Relaxed structures from a DFT study of interstitial Ru at the Lomer edge dislocation in Si (Fd-3m)

They can include metastable forms and reference structures, such as a clean host or a free molecule. Learned potentials proposed many of the starting structures, and made any amorphous part.

The defect in the perfect supercell (RuSi576, net moment 2 μB), relaxed in r2SCAN:
577
Lattice="20.0042 -18.8602 0 20.0042 18.8602 0 0 0 15.3993" pbc="T T T"
Si 20.004 -16.503 0
Si 22.226 -15.717 0
Si 15.559 -13.358 0
Si 22.226 -13.36 0.001
Si 17.782 -12.573 0
Si 24.448 -12.575 0.001
Si 11.114 -10.215 0
Si 17.781 -10.215 0
Si 24.44 -10.217 0.004
Si 13.336 -9.43 0
Si 20.003 -9.43 0
Si 26.659 -9.428 0.011
Si 13.336 -7.072 0
Si 20.005 -7.073 0
Si 26.676 -7.071 -0.001
Si 8.891 -6.286 0
Si 15.559 -6.286 0
Si 22.227 -6.287 0
Si 28.904 -6.293 0.003
Si 8.891 -3.929 0
Si 15.559 -3.929 0
Si 22.227 -3.929 0
Si 28.895 -3.933 -0.001
Si 35.562 -3.933 0
Si 4.446 -3.143 0
Si 11.114 -3.143 0
Si 17.782 -3.144 0
Si 24.45 -3.143 0
Si 31.111 -3.131 0.011
Si 4.446 -0.785 0
Si 11.114 -0.785 0
Si 17.782 -0.786 0
Si 24.45 -0.786 0
Si 31.116 -0.776 0.004
Si 37.786 -0.786 0
Si 0 0 0
Si 6.668 0.001 0
Si 13.337 0 0
Si 20.005 0 0
Si 26.673 0 0
Si 33.341 0.003 0.001
Si 6.668 2.358 0
Si 13.337 2.357 0.001
Si 20.005 2.358 0
Si 26.672 2.358 0
Si 33.34 2.36 0.001
Si 8.892 3.145 0
Si 15.559 3.144 -0.001
Si 22.227 3.144 0
Si 28.895 3.145 0
Si 35.563 3.145 0
Si 8.894 5.503 0
Si 22.227 5.501 0
Si 28.895 5.502 0
Si 17.78 6.288 -0.001
Si 24.45 6.287 0
Si 31.118 6.287 0
Si 11.114 8.644 0
Si 24.45 8.645 0
Si 20.004 9.43 -0.001
Si 26.673 9.431 0
Si 13.337 11.788 0.001
Si 20.006 11.788 0.001
Si 26.672 11.788 0
Si 22.228 12.574 0
Si 22.227 14.931 0
Si 17.78 15.716 0
Si 13.376 9.403 0.07
Si 18.892 -15.717 1.925
Si 18.892 -13.359 1.925
Si 25.563 -13.358 1.925
Si 14.447 -12.573 1.925
Si 21.114 -12.574 1.926
Si 14.447 -10.215 1.925
Si 21.112 -10.216 1.927
Si 27.787 -10.214 1.924
Si 10.003 -9.429 1.925
Si 16.67 -9.43 1.925
Si 23.333 -9.43 1.928
Si 30.009 -9.421 1.919
Si 10.002 -7.072 1.925
Si 16.67 -7.072 1.925
Si 23.338 -7.072 1.925
Si 30.002 -7.069 1.931
Si 12.225 -6.286 1.925
Si 18.893 -6.287 1.925
Si 25.562 -6.286 1.924
Si 32.221 -6.292 1.92
Si 5.557 -3.929 1.925
Si 12.225 -3.929 1.925
Si 18.893 -3.93 1.924
Si 25.561 -3.929 1.925
Si 32.229 -3.932 1.925
Si 7.78 -3.143 1.925
Si 14.448 -3.143 1.925
Si 21.116 -3.143 1.925
Si 27.784 -3.144 1.924
Si 34.451 -3.145 1.924
Si 1.112 -0.786 1.925
Si 7.78 -0.785 1.925
Si 14.448 -0.786 1.925
Si 21.116 -0.786 1.924
Si 27.784 -0.786 1.925
Si 34.452 -0.787 1.925
Si 3.334 0.001 1.925
Si 10.002 0 1.925
Si 16.671 0 1.924
Si 23.339 0 1.925
Si 30.004 0.005 1.928
Si 36.674 0 1.925
Si 3.334 2.358 1.925
Si 10.002 2.358 1.925
Si 16.671 2.357 1.924
Si 23.339 2.358 1.924
Si 30.005 2.362 1.927
Si 36.674 2.357 1.925
Si 5.557 3.144 1.925
Si 12.224 3.145 1.924
Si 18.893 3.144 1.924
Si 25.561 3.144 1.925
Si 32.229 3.145 1.926
Si 12.224 5.503 1.922
Si 18.893 5.501 1.923
Si 25.562 5.501 1.924
Si 32.229 5.502 1.925
Si 7.781 6.288 1.924
Si 14.451 6.271 1.93
Si 21.116 6.287 1.924
Si 27.784 6.288 1.925
Si 21.116 8.644 1.924
Si 27.784 8.645 1.924
Si 16.686 9.432 1.93
Si 23.339 9.431 1.924
Si 16.668 11.789 1.922
Si 23.339 11.788 1.925
Si 18.892 12.574 1.924
Si 25.561 12.574 1.925
Si 18.893 14.931 1.925
Si 21.116 15.717 1.925
Si 14.475 8.625 1.968
Si 20.004 -16.503 3.85
Si 22.227 -15.716 3.85
Si 15.558 -13.359 3.85
Si 22.227 -13.359 3.85
Si 24.45 -12.573 3.85
Si 11.113 -10.215 3.85
Si 24.45 -10.216 3.85
Si 13.336 -9.43 3.85
Si 26.673 -9.43 3.849
Si 13.336 -7.072 3.85
Si 20.004 -7.073 3.85
Si 8.891 -6.286 3.85
Si 15.559 -6.287 3.85
Si 22.227 -6.286 3.85
Si 8.891 -3.929 3.85
Si 15.559 -3.929 3.85
Si 22.227 -3.929 3.85
Si 35.563 -3.929 3.85
Si 4.446 -3.143 3.85
Si 11.114 -3.143 3.85
Si 17.782 -3.144 3.849
Si 24.449 -3.143 3.85
Si 31.118 -3.144 3.85
Si 4.446 -0.785 3.85
Si 11.114 -0.785 3.85
Si 17.782 -0.787 3.849
Si 24.45 -0.785 3.85
Si 31.118 -0.786 3.85
Si 37.786 -0.786 3.85
Si 0 0 3.85
Si 6.668 0.001 3.85
Si 13.336 0.001 3.85
Si 20.005 0 3.849
Si 26.672 0.001 3.85
Si 33.34 0 3.85
Si 6.668 2.358 3.85
Si 13.336 2.358 3.85
Si 20.005 2.357 3.849
Si 26.672 2.358 3.85
Si 33.34 2.357 3.85
Si 8.891 3.144 3.85
Si 22.227 3.143 3.849
Si 35.563 3.143 3.85
Si 8.891 5.502 3.85
Si 22.228 5.501 3.849
Si 11.114 6.288 3.848
Si 24.45 6.287 3.849
Si 11.112 8.646 3.846
Si 24.451 8.645 3.849
Si 26.673 9.431 3.849
Si 13.335 11.789 3.846
Si 20.004 11.788 3.85
Si 26.673 11.789 3.85
Si 15.558 12.573 3.848
Si 22.227 12.574 3.85
Si 22.227 14.931 3.85
Si 17.781 15.717 3.85
Si 17.781 -12.573 3.85
Si 17.78 -10.216 3.85
Si 20.002 -9.43 3.851
Si 26.671 -7.072 3.85
Si 28.892 -6.284 3.854
Si 28.895 -3.927 3.85
Si 15.561 3.137 3.852
Si 28.894 3.146 3.851
Si 15.563 5.493 3.855
Si 28.895 5.503 3.85
Si 17.784 6.285 3.851
Si 31.117 6.288 3.85
Si 17.791 8.643 3.855
Si 13.334 9.432 3.861
Si 20.011 9.431 3.852
Si 18.893 -15.717 5.775
Si 18.893 -13.359 5.775
Si 25.561 -13.359 5.775
Si 14.447 -12.573 5.775
Si 21.116 -12.573 5.775
Si 14.446 -10.216 5.775
Si 21.115 -10.216 5.775
Si 27.784 -10.215 5.775
Si 10.002 -9.429 5.775
Si 16.669 -9.43 5.775
Si 23.338 -9.43 5.775
Si 10.002 -7.072 5.775
Si 16.67 -7.072 5.775
Si 23.337 -7.072 5.775
Si 30.007 -7.073 5.774
Si 12.225 -6.286 5.775
Si 18.893 -6.287 5.775
Si 25.559 -6.286 5.775
Si 32.229 -6.286 5.775
Si 5.557 -3.928 5.775
Si 12.225 -3.929 5.775
Si 18.893 -3.929 5.775
Si 25.561 -3.929 5.775
Si 32.228 -3.929 5.775
Si 7.78 -3.143 5.775
Si 14.447 -3.143 5.775
Si 21.115 -3.143 5.775
Si 27.783 -3.142 5.775
Si 34.451 -3.144 5.775
Si 1.111 -0.786 5.775
Si 7.78 -0.785 5.775
Si 14.448 -0.786 5.775
Si 21.116 -0.786 5.775
Si 27.783 -0.785 5.775
Si 34.452 -0.786 5.775
Si 3.334 0 5.775
Si 10.002 0.001 5.775
Si 16.672 -0.004 5.775
Si 23.338 0 5.775
Si 30.006 0 5.775
Si 36.674 0 5.775
Si 3.334 2.358 5.775
Si 10.002 2.358 5.775
Si 16.674 2.351 5.775
Si 23.338 2.358 5.775
Si 30.006 2.358 5.775
Si 36.674 2.358 5.775
Si 5.557 3.144 5.775
Si 12.225 3.145 5.775
Si 18.895 3.142 5.775
Si 25.561 3.144 5.775
Si 32.229 3.143 5.775
Si 12.224 5.502 5.775
Si 18.896 5.499 5.775
Si 25.561 5.501 5.775
Si 32.229 5.501 5.775
Si 7.78 6.287 5.775
Si 14.448 6.284 5.775
Si 21.118 6.286 5.775
Si 27.783 6.289 5.775
Si 14.451 8.642 5.775
Si 21.123 8.644 5.775
Si 27.784 8.646 5.775
Si 10.002 9.43 5.774
Si 16.673 9.431 5.775
Si 23.343 9.431 5.775
Si 16.669 11.788 5.775
Si 23.339 11.788 5.775
Si 18.892 12.574 5.775
Si 25.561 12.575 5.775
Si 18.893 14.931 5.775
Si 21.116 15.717 5.775
Si 20.004 -16.502 7.7
Si 22.227 -15.716 7.7
Si 15.558 -13.359 7.699
Si 22.227 -13.359 7.7
Si 17.781 -12.573 7.699
Si 24.45 -12.573 7.7
Si 11.113 -10.215 7.7
Si 17.78 -10.216 7.699
Si 24.45 -10.216 7.7
Si 13.336 -9.43 7.7
Si 20.002 -9.43 7.698
Si 26.673 -9.43 7.701
Si 13.336 -7.072 7.7
Si 20.004 -7.072 7.7
Si 26.671 -7.072 7.699
Si 8.891 -6.286 7.7
Si 15.559 -6.286 7.7
Si 22.227 -6.286 7.7
Si 28.892 -6.285 7.695
Si 8.891 -3.929 7.7
Si 15.559 -3.929 7.7
Si 22.227 -3.929 7.7
Si 28.895 -3.928 7.699
Si 35.563 -3.929 7.7
Si 4.446 -3.143 7.7
Si 11.114 -3.143 7.7
Si 17.782 -3.144 7.7
Si 24.449 -3.143 7.7
Si 31.118 -3.144 7.701
Si 4.446 -0.785 7.699
Si 11.114 -0.785 7.7
Si 17.782 -0.787 7.7
Si 24.45 -0.785 7.7
Si 31.118 -0.786 7.7
Si 37.786 -0.786 7.7
Si 0 0 7.7
Si 6.668 0.001 7.7
Si 13.336 0 7.7
Si 20.005 0 7.7
Si 26.672 0.001 7.7
Si 33.34 0 7.7
Si 6.668 2.358 7.7
Si 13.336 2.358 7.7
Si 20.005 2.357 7.7
Si 26.672 2.358 7.7
Si 33.34 2.357 7.7
Si 8.891 3.144 7.7
Si 15.561 3.137 7.697
Si 22.227 3.144 7.7
Si 28.894 3.146 7.699
Si 35.563 3.143 7.7
Si 8.891 5.502 7.7
Si 15.564 5.493 7.694
Si 22.228 5.501 7.7
Si 28.895 5.503 7.699
Si 11.114 6.288 7.701
Si 17.784 6.285 7.699
Si 24.45 6.287 7.7
Si 31.117 6.288 7.699
Si 11.112 8.646 7.703
Si 17.791 8.643 7.694
Si 24.452 8.645 7.7
Si 13.334 9.432 7.69
Si 20.011 9.431 7.697
Si 26.673 9.431 7.7
Si 13.335 11.789 7.703
Si 20.004 11.788 7.7
Si 26.673 11.789 7.7
Si 15.558 12.573 7.701
Si 22.227 12.574 7.7
Si 22.227 14.931 7.699
Si 17.781 15.717 7.7
Si 18.892 -15.717 9.624
Si 18.892 -13.36 9.624
Si 25.563 -13.358 9.625
Si 14.447 -12.573 9.624
Si 21.114 -12.574 9.624
Si 14.447 -10.215 9.624
Si 21.112 -10.216 9.623
Si 27.787 -10.215 9.626
Si 10.003 -9.429 9.625
Si 16.67 -9.43 9.624
Si 23.333 -9.43 9.621
Si 30.009 -9.421 9.63
Si 10.002 -7.072 9.624
Si 16.67 -7.072 9.624
Si 23.338 -7.072 9.625
Si 30.002 -7.07 9.617
Si 12.225 -6.286 9.624
Si 18.893 -6.287 9.625
Si 25.562 -6.286 9.625
Si 32.221 -6.293 9.63
Si 5.557 -3.929 9.624
Si 12.225 -3.929 9.624
Si 18.893 -3.93 9.625
Si 25.561 -3.929 9.624
Si 32.229 -3.933 9.626
Si 7.78 -3.143 9.624
Si 14.448 -3.143 9.624
Si 21.116 -3.143 9.625
Si 27.784 -3.144 9.625
Si 34.451 -3.145 9.625
Si 1.112 -0.785 9.624
Si 7.78 -0.785 9.624
Si 14.448 -0.786 9.624
Si 21.116 -0.786 9.625
Si 27.784 -0.786 9.625
Si 34.451 -0.787 9.625
Si 3.334 0.001 9.624
Si 10.002 0 9.624
Si 16.671 0 9.625
Si 23.339 0 9.625
Si 30.004 0.005 9.622
Si 36.674 -0.001 9.624
Si 3.334 2.358 9.624
Si 10.002 2.358 9.624
Si 16.671 2.357 9.626
Si 23.339 2.358 9.625
Si 30.005 2.361 9.623
Si 36.674 2.357 9.624
Si 5.557 3.144 9.624
Si 12.225 3.145 9.625
Si 18.893 3.144 9.625
Si 25.561 3.144 9.625
Si 32.229 3.145 9.624
Si 12.223 5.503 9.627
Si 18.893 5.501 9.626
Si 25.561 5.501 9.625
Si 32.229 5.502 9.624
Si 7.782 6.288 9.625
Si 14.451 6.271 9.62
Si 21.116 6.287 9.625
Si 27.784 6.288 9.624
Si 14.475 8.625 9.583
Si 21.116 8.645 9.625
Si 27.784 8.645 9.625
Si 16.687 9.432 9.619
Si 23.339 9.431 9.625
Si 16.668 11.789 9.627
Si 23.339 11.788 9.624
Si 18.892 12.574 9.625
Si 25.561 12.574 9.624
Si 18.893 14.931 9.624
Si 21.116 15.717 9.624
Si 20.004 -16.503 11.549
Si 22.226 -15.717 11.549
Si 15.559 -13.358 11.549
Si 22.226 -13.36 11.549
Si 17.782 -12.573 11.549
Si 24.448 -12.574 11.548
Si 11.114 -10.215 11.549
Si 17.781 -10.215 11.549
Si 24.44 -10.217 11.546
Si 13.336 -9.43 11.549
Si 20.003 -9.43 11.549
Si 26.66 -9.428 11.54
Si 13.336 -7.072 11.549
Si 20.005 -7.073 11.55
Si 26.676 -7.072 11.55
Si 8.891 -6.286 11.549
Si 15.559 -6.286 11.549
Si 22.227 -6.287 11.55
Si 28.903 -6.292 11.545
Si 8.891 -3.929 11.549
Si 15.559 -3.929 11.549
Si 22.227 -3.929 11.55
Si 35.562 -3.933 11.549
Si 4.446 -3.143 11.549
Si 11.114 -3.143 11.549
Si 17.782 -3.144 11.549
Si 24.45 -3.143 11.55
Si 31.112 -3.132 11.54
Si 4.446 -0.785 11.549
Si 11.114 -0.786 11.549
Si 17.782 -0.786 11.549
Si 24.45 -0.786 11.549
Si 31.116 -0.777 11.546
Si 37.785 -0.786 11.549
Si 0 0 11.549
Si 6.668 0.001 11.549
Si 13.337 0 11.549
Si 20.005 0 11.549
Si 26.673 0 11.55
Si 33.341 0.002 11.548
Si 6.669 2.358 11.549
Si 13.337 2.357 11.548
Si 20.005 2.358 11.55
Si 26.673 2.358 11.55
Si 33.34 2.359 11.549
Si 8.892 3.145 11.549
Si 22.227 3.144 11.55
Si 28.895 3.145 11.549
Si 35.563 3.145 11.549
Si 8.895 5.503 11.549
Si 22.227 5.501 11.55
Si 28.895 5.502 11.549
Si 24.45 6.287 11.549
Si 31.118 6.287 11.549
Si 11.113 8.645 11.549
Si 24.45 8.645 11.549
Si 13.377 9.402 11.481
Si 26.673 9.431 11.549
Si 13.336 11.788 11.549
Si 20.006 11.788 11.548
Si 26.672 11.788 11.549
Si 22.228 12.574 11.549
Si 22.227 14.931 11.549
Si 17.78 15.716 11.549
Si 28.895 -3.933 11.55
Si 15.559 3.144 11.55
Si 15.558 5.502 11.553
Si 11.119 6.29 11.558
Si 17.78 6.288 11.551
Si 17.78 8.645 11.553
Si 20.004 9.43 11.55
Si 15.557 12.567 11.558
Si 18.894 -15.715 13.474
Si 18.893 -13.358 13.474
Si 25.554 -13.366 13.474
Si 14.448 -12.573 13.474
Si 21.116 -12.573 13.474
Si 14.447 -10.215 13.474
Si 21.114 -10.215 13.474
Si 27.732 -10.234 13.476
Si 29.926 -9.458 13.475
Si 10.002 -9.43 13.474
Si 16.67 -9.43 13.474
Si 23.336 -9.429 13.474
Si 10.002 -7.072 13.474
Si 16.67 -7.072 13.474
Si 23.34 -7.072 13.474
Si 30.006 -7.072 13.473
Si 12.225 -6.286 13.474
Si 18.893 -6.287 13.474
Si 25.563 -6.287 13.474
Si 32.229 -6.201 13.475
Si 5.557 -3.929 13.474
Si 12.225 -3.929 13.474
Si 18.893 -3.929 13.474
Si 25.561 -3.929 13.474
Si 32.229 -3.874 13.476
Si 7.779 -3.143 13.474
Si 14.448 -3.143 13.474
Si 21.116 -3.143 13.474
Si 27.785 -3.145 13.474
Si 34.463 -3.132 13.474
Si 1.111 -0.786 13.474
Si 7.779 -0.786 13.474
Si 14.448 -0.786 13.474
Si 21.116 -0.786 13.474
Si 27.784 -0.787 13.474
Si 34.456 -0.776 13.474
Si 3.333 -0.001 13.474
Si 10.002 0 13.474
Si 16.671 0 13.474
Si 23.338 0 13.474
Si 30.005 0.003 13.474
Si 36.678 0.005 13.474
Si 3.331 2.355 13.474
Si 10.001 2.357 13.474
Si 16.671 2.357 13.474
Si 23.339 2.358 13.474
Si 30.006 2.36 13.474
Si 36.676 2.361 13.474
Si 5.553 3.139 13.474
Si 12.225 3.138 13.474
Si 18.893 3.144 13.474
Si 25.561 3.144 13.474
Si 32.229 3.144 13.474
Si 12.225 5.492 13.474
Si 18.893 5.501 13.474
Si 25.561 5.501 13.474
Si 32.229 5.502 13.474
Si 7.773 6.272 13.474
Si 14.437 6.29 13.474
Si 21.116 6.287 13.474
Si 27.784 6.288 13.474
Si 14.447 8.645 13.476
Si 21.116 8.645 13.474
Si 27.784 8.645 13.474
Si 16.664 9.439 13.474
Si 23.339 9.431 13.474
Ru 12.225 10.216 13.473
Si 16.679 11.791 13.474
Si 23.339 11.788 13.474
Si 18.898 12.575 13.474
Si 25.561 12.574 13.474
Si 18.893 14.932 13.474
Si 21.116 15.717 13.474
Si 15.557 5.503 15.396
Si 11.119 6.29 15.39
Si 17.78 8.645 15.396
Si 15.558 12.568 15.39
